Relaxed structures: amorphous Hf83Sr9Si8 oxide

A learned potential made each cell by melting and quenching, and DFT then relaxed it at 0 K.

A cell of the glass, with its volume free (Hf28O65Si3Sr3), relaxed in r2SCAN+rVV10:
99
Lattice="10.7001 0 0 0 10.7001 0 0 0 10.7001" pbc="T T T"
O 9.31 2.152 0.134
Hf 5.676 3.677 0.084
O 0.976 8.01 0.075
O 1.025 0.078 0.549
O 9.594 4.711 0.545
Hf 2.549 3.234 0.579
O 7.157 5.014 0.614
O 3.974 7.325 0.618
O 3.913 4.762 0.725
Hf 5.903 6.674 0.748
Hf 10.21 9.517 0.888
Hf 0.075 6.361 0.95
O 8.391 10.267 1.062
Si 9.646 3.236 1.244
O 9.319 7.654 1.483
O 6.509 8.418 1.519
O 3.071 1.623 1.652
O 0.549 3.22 1.714
O 3.131 9.459 1.666
O 5.65 3.477 2.126
O 5.757 0.621 2.275
O 8.694 3.022 2.547
Hf 1.876 0.138 2.624
O 1.037 6.248 2.636
Hf 4.984 9.504 2.612
O 6.302 6.095 2.748
O 0.006 9.895 2.839
O 2.722 3.735 2.882
Hf 4.596 2.007 3.131
Sr 3.487 6.102 3.096
Sr 8 0.618 3.215
Hf 7.891 7.511 3.16
Si 1.228 3.233 3.262
Hf 7.245 4.271 3.329
O 8.841 5.605 3.39
O 3.692 0.176 3.668
O 1.079 1.716 3.732
O 6.941 9.168 3.871
O 4.561 8.123 3.963
O 9.667 7.865 4.131
O 6.458 2.44 4.224
O 0.426 4.116 4.328
Hf 0.03 6.143 4.453
O 1.735 10.164 4.793
Hf 10.694 9.324 4.994
O 3.832 2.246 5.117
O 7.366 7.086 5.206
O 5.499 0.028 5.377
O 9.355 0.121 5.431
O 7.376 4.509 5.416
O 2.963 5.367 5.43
O 1.283 7.498 5.412
Hf 5.816 8.591 5.629
Hf 3.368 0.163 5.798
Sr 10.033 2.559 6.001
Si 8.051 5.869 6.045
Hf 6.006 1.859 6.126
O 9.653 5.733 6.136
Hf 3.027 3.681 6.41
O 3.731 8.977 6.395
O 5.026 6.789 6.579
Hf 2.92 7.099 6.712
O 5.092 3.562 6.797
O 10.073 8.864 6.947
O 7.78 1.7 7.024
O 7.113 9.136 7.046
O 2.081 1.257 7.059
O 1.136 3.789 7.067
Hf 8.627 10.306 7.333
O 4.782 1.006 7.545
O 7.543 5.995 7.616
Hf 5.607 5.229 7.667
O 3.462 5.081 7.993
O 1.348 6.492 8.039
O 9.967 1.03 8.323
O 9.374 3.871 8.595
Hf 0.1 8.062 8.622
Hf 0.525 4.598 8.738
Hf 1.275 0.911 8.837
O 3.374 7.808 8.834
O 1.388 9.558 8.774
O 7.37 0.174 9.016
O 6.897 3.829 8.964
Hf 8.21 2.116 9.156
Hf 5.051 0.848 9.463
O 9.992 6.331 9.459
Hf 8.186 5.435 9.574
O 5.314 5.663 9.626
O 9.304 9.121 9.57
O 3.116 0.361 9.687
O 1.321 2.827 9.659
Hf 3.269 6.079 9.81
O 4.094 2.681 9.983
O 7.282 7.294 10.045
Hf 2.929 9.179 10.336
O 5.22 9.69 10.281
Hf 7.315 9.323 10.374
O 6.537 1.901 10.481
O 1.553 5.198 10.534

A cell of the glass, with its volume free (Hf29O67Si3Sr3), relaxed in r2SCAN+rVV10:
102
Lattice="10.9068 0 0 0 10.9068 0 0 0 10.9068" pbc="T T T"
Hf 3.543 3.799 0.325
Hf 1.743 8.259 0.333
O 9.577 10.759 0.252
O 4.247 5.655 0.386
O 3.67 8.789 0.486
Sr 0.045 1.789 0.609
Hf 8.425 4.919 0.57
O 1.706 4.684 0.69
O 4.824 0.278 0.941
O 7.255 1.41 0.992
Hf 5.267 7.161 1.015
O 5.316 3.068 1.07
O 7.087 6.306 1.341
Hf 7.993 10.396 1.33
O 2.616 1.975 1.375
O 1.274 9.943 1.414
O 9.728 6.158 1.693
O 1.683 7.15 1.935
O 6.791 8.711 2.01
Hf 3.068 10.847 2.002
O 8.101 3.912 2.228
Hf 0.636 5.489 2.236
O 9.448 8.979 2.241
Hf 5.742 1.654 2.439
O 9.525 0.672 2.618
Hf 8.327 7.397 2.646
O 0.522 3.53 2.842
O 3.37 4.507 2.995
O 5.016 7.263 3.027
O 6.871 0.014 3.122
Hf 2.308 2.82 3.227
O 4.061 9.672 3.168
Hf 0.002 10.092 3.218
O 4.015 1.418 3.525
O 1.685 0.403 3.631
Hf 5.81 9.189 3.868
O 6.687 2.408 4.048
O 8.441 6.05 4.142
Hf 7.79 4.106 4.19
Hf 4.153 5.91 4.199
Hf 8.426 1.071 4.264
O 0.865 5.852 4.266
O 0.352 8.482 4.457
O 7.838 8.424 4.586
O 9.197 2.822 4.812
O 5.941 5.175 4.78
Si 1.27 7.273 4.949
O 2.895 7.537 4.867
O 9.909 10.67 4.887
O 2.193 2.61 5.169
Hf 3.024 0.797 5.491
O 5.501 7.787 5.512
O 4.834 10.372 5.529
O 7.376 10.818 5.607
Hf 7.31 6.73 5.797
Sr 0.225 3.799 6.017
O 3.419 5.236 6.008
Hf 8.925 9.542 6.229
O 7.938 4.793 6.307
O 2.394 9.919 6.393
Hf 3.963 8.646 6.542
O 1.177 6.887 6.607
O 4.429 1.657 6.835
Sr 5.401 4.058 7.025
O 8.882 7.524 6.983
Hf 6.01 0.257 7.077
O 9.272 0.658 7.239
O 7.023 2.151 7.191
Si 2.562 6.016 7.156
O 1.973 1.344 7.329
O 10.586 9.432 7.474
Si 8.517 1.954 7.809
O 9.451 3.246 7.848
O 6.713 6.415 7.794
O 3.487 7.157 7.796
O 7.611 9.697 7.86
O 4.99 9.552 8.031
O 2.003 4.846 8.075
O 10.387 5.546 8.226
Hf 1.329 10.48 8.177
Hf 8.448 5.016 8.268
Hf 10.714 7.574 8.495
Hf 3.385 1.793 8.709
O 5.457 0.883 9.141
Hf 7.387 7.951 9.061
O 1.402 8.748 9.236
O 0.118 0.599 9.289
Hf 9.219 10.572 9.254
O 8.161 1.476 9.357
O 4.637 3.285 9.486
O 3.035 10.896 9.479
O 9.345 8.54 9.578
Hf 0.792 4.688 9.746
O 2.099 2.966 9.822
O 7.393 3.983 9.801
O 8.353 6.329 9.845
O 5.691 7.956 10.114
Hf 4.959 9.961 10.128
O 0.715 6.666 10.196
Hf 6.423 2.297 10.284
O 7.138 9.927 10.399
O 10.067 3.999 10.686

A cell of the glass, with its volume free (Hf29O65Si2Sr3), relaxed in r2SCAN+rVV10:
99
Lattice="10.9088 0 0 0 10.9088 0 0 0 10.9088" pbc="T T T"
O 6.208 0.721 0.136
O 8.698 7.397 0.373
O 1.27 0.481 0.632
Hf 8.381 5.377 0.58
Hf 8.002 1.464 0.717
Si 2.814 0.104 0.857
O 1.714 4.332 0.859
O 9.616 0.341 1.038
O 10.436 5.583 1.029
Hf 5.609 9.727 1.043
O 7.619 3.423 1.06
O 4.735 7.989 1.208
O 3.519 1.368 1.592
O 4.686 4.903 1.612
O 1.923 7.249 1.689
O 9.981 2.78 1.793
Hf 3.258 3.398 1.877
O 10.893 9.363 1.912
O 7.31 9.394 2.008
O 3.024 9.854 1.955
Hf 3.783 6.624 2.182
Hf 0.109 1.101 2.413
Hf 0.461 4.552 2.552
O 8.036 5.428 2.631
O 7.757 1.302 2.814
O 1.434 2.626 2.75
Sr 9.241 7.805 2.798
O 5.267 10.71 2.912
Hf 1.534 8.839 2.977
Hf 8.341 3.261 3.164
O 2.584 4.913 3.312
O 0.294 6.377 3.535
O 5.256 6.763 3.618
Hf 3.616 0.635 3.672
O 3.872 2.642 3.844
Hf 7.173 10.422 3.765
O 1.654 10.838 3.785
O 10.024 4.007 3.982
O 2.941 7.778 4.057
O 6.584 3.827 4.24
Hf 6.834 5.806 4.223
O 10.46 1.19 4.316
O 8.781 9.603 4.695
O 0.531 8.66 4.785
O 8.245 6.91 4.965
O 5.975 9 5.017
O 8.502 2.598 5.181
Hf 2.889 3.996 5.17
O 6.476 0.65 5.327
Hf 1.125 6.655 5.262
Hf 4.445 7.594 5.403
O 4 0.197 5.557
O 0.949 4.595 5.624
Hf 0.196 10.544 5.592
Hf 10.524 2.889 5.671
O 1.908 2.333 5.937
Hf 6.714 2.513 5.883
O 3.067 6.009 5.872
O 5.741 6.12 6.059
O 4.612 3.656 6.363
Hf 8.755 8.266 6.368
O 10.533 6.907 6.585
Hf 5.696 10.189 6.697
O 10.343 1.21 6.854
O 1.713 10.453 6.86
Hf 2.888 1.022 7.102
Si 5.403 4.912 7.106
O 4.389 8.68 7.101
O 10.06 9.592 7.071
O 6.903 4.223 7.182
O 9.677 3.812 7.343
O 7.479 9.557 7.447
O 7.651 1.617 7.521
O 4.905 0.737 7.943
Hf 10.019 5.625 8.062
O 8.444 7.036 8.106
Hf 9.171 0.181 8.198
O 4.747 5.477 8.433
Hf 7.904 3.238 8.723
O 2.78 1.79 8.95
O 0.718 5.402 9.125
O 10.877 0.241 9.304
Sr 3.636 8.325 9.4
O 6.045 3.169 9.494
O 8.978 4.702 9.657
Hf 7.642 7.985 9.728
Hf 4.688 1.595 9.798
O 8.822 1.789 9.768
O 8.873 9.612 9.75
Sr 0.646 2.583 9.907
O 5.986 8.965 10.042
O 0.927 8.214 10.232
Hf 4.944 4.927 10.397
O 6.687 5.996 10.486
O 3.787 10.622 10.535
O 3.316 6.185 10.601
Hf 10.645 9.817 10.74
O 3.938 3.196 10.818
Hf 1.269 6.289 10.862

A cell of the glass, with its volume free (Hf28O65Si3Sr3), relaxed in r2SCAN+rVV10:
99
Lattice="10.8693 0 0 0 10.8693 0 0 0 10.8693" pbc="T T T"
Hf 10.101 4.306 0.245
Hf 7.424 1.677 0.318
O 6.635 7.478 0.745
O 8.518 3.2 0.765
Hf 4.137 5.041 0.944
Hf 2.114 9.914 1.132
O 8.459 0.18 1.295
O 0.479 3.12 1.341
O 4.248 3.11 1.578
O 1.381 6.835 1.587
O 0.236 10.774 1.561
O 4.638 9.96 1.674
O 2.544 0.948 1.861
O 4.287 6.831 1.933
Hf 4.626 1.144 2.016
O 9.912 5.377 2.068
O 6.641 1.602 2.224
Hf 5.688 8.304 2.258
Si 0.068 6.524 2.499
O 2.923 4.929 2.64
Hf 0.549 1.644 2.677
O 10.201 7.938 2.883
O 2.07 8.88 2.949
Sr 7.953 3.988 3.082
O 7.286 9.324 3.07
Hf 8.128 0.41 3.33
O 9.538 1.895 3.344
Hf 2.824 6.847 3.449
O 7.027 6.755 3.594
O 4.503 1.658 3.917
Hf 3.835 3.647 3.932
O 5.671 4.427 3.87
O 0.832 6.02 3.877
O 1.633 2.942 4.057
Hf 8.48 8.057 4.082
O 4.576 7.953 4.186
O 0.984 0.396 4.311
Hf 0.651 9.281 4.371
O 9.416 10.014 4.471
O 6.901 0.655 4.793
O 3.651 5.521 4.981
Hf 5.62 6.169 4.978
Hf 0.477 4.331 5.078
O 9.347 4.541 5.153
O 2.048 7.897 5.326
O 10.194 7.892 5.398
O 3.337 10.824 5.585
Hf 5.236 0.99 5.801
Hf 2.005 1.469 5.77
O 3.564 2.78 5.933
O 7.823 8.168 5.997
Hf 3.763 8.91 6.083
O 5.525 9.808 6.318
O 0.48 2.814 6.386
O 6.673 5.33 6.427
O 1.296 5.378 6.515
O 0.704 9.68 6.516
Hf 9.33 9.667 6.607
O 6.422 2.312 6.707
Hf 0.554 7.208 6.839
O 4.898 7.289 6.796
Hf 8.451 4.719 6.911
O 9.457 0.791 6.959
Sr 3.599 4.876 7.57
O 9.713 6.09 7.591
Hf 6.475 8.419 7.582
O 1.655 1.027 7.712
O 7.686 10.088 7.705
Hf 7.652 1.3 7.888
O 8.847 3.064 7.901
O 3.302 9.514 8.021
Hf 10.684 2.003 8.121
O 10.162 8.589 8.154
O 5.09 0.734 8.257
O 1.706 7.582 8.432
Hf 1.333 9.923 8.575
O 7.283 6.876 8.933
O 3.999 3.091 9.179
Si 5.135 2.008 9.285
O 0.004 0.373 9.392
O 6.665 2.54 9.405
Hf 9.368 7.132 9.437
O 5.837 8.942 9.353
O 0.135 3.345 9.557
O 8.469 0.747 9.747
Hf 4.333 10.047 9.692
O 2.522 0.052 10.178
O 0.014 6.117 10.271
O 2.855 5.382 10.371
Hf 1.821 7.116 10.415
Si 6.929 6.332 10.507
Sr 2.163 2.417 10.58
O 8.421 5.649 10.648
O 8.922 8.59 10.628
O 0.753 9.029 10.558
O 5.145 1.069 10.726
O 5.769 5.233 10.663
O 3.255 8.531 10.789
Hf 9.778 10.3 10.845

A cell of the glass, with its volume free (Hf28O65Si3Sr3), relaxed in r2SCAN+rVV10:
99
Lattice="10.7778 0 0 0 10.7778 0 0 0 10.7778" pbc="T T T"
O 8.316 5.331 0.002
O 9.614 7.478 0.061
O 2.012 1.697 0.241
O 7.762 2.416 0.172
O 0.163 5.105 0.357
O 1.208 8.768 0.381
O 3.688 9.794 0.434
O 8.544 9.839 0.448
Si 1.693 5.78 0.564
O 5.915 0.356 0.913
O 4.239 7.238 0.884
O 2.513 4.498 1.092
O 5.912 4.761 1.252
O 6.314 8.731 1.464
Hf 9.333 6.165 1.583
Hf 4.244 3.639 1.72
Hf 7.186 1.61 1.85
O 3.682 1.063 2.049
O 1.446 6.605 1.96
O 0.349 10.648 2.028
Hf 1.492 1.497 2.201
Hf 5.573 6.563 2.174
Hf 4.673 9.746 2.257
O 7.646 6.822 2.4
Hf 0.955 8.8 2.447
Hf 8.11 9.09 2.405
O 9.828 8.053 2.543
O 0.362 3.081 2.603
O 8.125 0.291 2.887
O 5.696 2.612 3.007
O 8.082 3.332 2.984
O 4.118 5.274 3.025
O 2.89 9.076 2.962
O 2.86 3.068 3.195
Hf 1.667 4.796 3.246
O 10.275 5.359 3.231
O 5.021 7.978 3.668
Si 6.744 3.548 3.948
O 5.234 10.723 3.922
O 1.992 0.792 4.053
Hf 9.834 3.484 4.194
O 6.305 5.069 4.16
Hf 3.942 1.454 4.316
O 7.843 8.928 4.435
O 0.98 8.273 4.463
O 2.52 6 4.649
Hf 2.982 7.922 4.662
O 10.148 1.63 4.835
O 0.912 4.011 5.047
Sr 9.48 7.001 5.006
O 7.166 2.715 5.282
O 4.469 3.074 5.332
Hf 4.383 5.063 5.251
Hf 6.166 8.429 5.424
Sr 8.227 0.407 5.709
O 9.128 4.635 5.747
Hf 1.012 1.014 5.779
O 4.683 7.043 6.006
O 3.275 0.79 6.202
O 2.793 8.933 6.333
O 0.066 10.208 6.439
O 5.612 9.888 6.576
O 0.656 6.657 6.697
O 7.273 7.363 6.678
O 5.795 4.811 6.757
Hf 7.677 3.87 6.947
O 3.025 4.832 6.893
Hf 1.118 4.702 6.961
O 1.057 2.401 7.209
Hf 0.933 8.572 7.181
O 8.887 2.239 7.346
Hf 3.897 10.174 7.63
Sr 4.304 3.13 7.948
Hf 5.744 6.59 7.956
O 7.543 5.338 8.421
O 10.199 5.24 8.533
O 10.066 8.342 8.514
O 6.82 2.847 8.619
O 4.451 8.143 8.647
O 2.048 9.292 8.696
O 3.033 1.067 8.795
O 7.821 10.615 8.833
O 1.494 3.912 9.12
Hf 8.548 1.631 9.175
Hf 1.161 1.792 9.175
Hf 8.804 6.757 9.155
O 5.174 10.709 9.223
O 5.151 5.265 9.343
O 10.459 0.443 9.392
O 7.045 7.78 9.39
Si 0.017 4.318 9.708
O 10.146 2.866 9.885
O 2.066 6.46 9.967
Hf 6.689 9.642 10.118
Hf 6.652 4.247 10.161
Hf 3.137 8.144 10.185
Hf 10.33 9.383 10.257
Hf 4.014 0.934 10.655
O 4.833 2.811 10.707

A cell of the glass, with its volume free (Hf28O65Si3Sr3), relaxed in r2SCAN+rVV10:
99
Lattice="10.8421 0 0 0 10.8421 0 0 0 10.8421" pbc="T T T"
O 7.565 4.001 0.402
O 2.357 5.78 0.397
O 2.528 8.217 0.379
Hf 1.772 10.071 0.351
Hf 1.296 2.385 0.459
O 4.907 5.034 0.519
O 2.814 1.024 0.748
O 8.776 1.168 0.929
O 5.167 10.243 0.86
O 5.257 2.005 1.096
O 2.831 3.514 1.145
O 8.919 8.984 1.142
Hf 4.342 8.386 1.228
O 9.611 5.241 1.335
O 6.004 7.284 1.262
Hf 5.972 3.806 1.722
Hf 9.047 3.157 1.83
O 0.246 2.64 2.078
Hf 7.855 7.203 2.056
O 3.04 9.837 2.137
O 0.521 10.191 2.19
Hf 9.421 10.613 2.199
Hf 4.404 0.638 2.303
Hf 2.829 5.062 2.424
O 7.1 5.42 2.785
Si 10.293 5.614 2.774
O 3.664 7.014 2.772
O 7.267 2.853 2.945
O 1.036 5.803 2.883
O 9.55 6.953 3.313
O 4.671 4.185 3.35
O 7.043 8.434 3.407
O 9.348 1.688 3.458
O 5.917 0.584 3.602
O 9.816 4.265 3.574
O 2.158 3.538 3.849
Hf 1.776 10.133 3.874
O 8.493 10.353 3.98
O 3.309 0.842 4.069
Hf 0.343 2.652 4.135
Si 4.071 7.481 4.336
O 4.046 9.118 4.312
Hf 7.567 1.484 4.461
O 5.494 6.797 4.646
O 0.807 0.823 4.663
Hf 6.393 5.035 4.679
Si 7.576 9.205 4.704
O 1.03 9.055 5.264
Hf 4.687 0.021 5.371
Hf 3.454 3.178 5.409
O 2.986 6.916 5.377
O 7.477 3.201 5.643
Sr 10.507 7.16 5.653
O 6.582 10.119 5.727
O 8.351 8.37 5.822
O 5.035 1.899 5.934
O 10.642 3.369 5.941
O 7.77 5.772 5.879
O 4.812 4.603 6.093
O 8.505 0.936 6.295
O 2.265 4.617 6.336
O 2.299 2.18 6.757
O 3.713 10.105 6.883
Hf 9.026 2.844 6.986
Hf 3.503 6.096 7.157
Hf 7.381 7.112 7.272
O 5.239 7.311 7.276
Sr 1.331 10.758 7.259
Hf 1.085 3.584 7.647
Hf 7.473 10.72 7.788
Sr 5.915 3.384 7.888
O 10.568 1.803 8.07
O 9.174 7.552 8.113
O 9.832 4.346 8.221
O 2.797 7.774 8.251
O 6.786 8.888 8.271
Hf 4.57 8.981 8.32
O 5.683 0.251 8.648
O 7.903 1.95 8.596
O 2.01 5.374 8.627
O 7.315 5.54 8.763
O 4.621 5.351 8.859
O 8.928 10.303 9.156
O 4.332 2.677 9.479
O 1.731 3.097 9.517
O 3.196 10.32 9.591
Hf 9.499 1.37 9.785
Hf 1.616 7.063 9.841
Hf 9.404 8.337 9.915
O 0.508 8.923 9.891
Hf 9.09 5.056 10.015
Hf 3.308 4.369 10.061
O 10.53 6.509 10.084
O 4.819 7.926 10.078
Hf 4.558 0.875 10.188
Hf 5.993 6.316 10.225
O 0.418 0.665 10.561
O 10.016 3.19 10.656
O 8.038 6.87 10.735
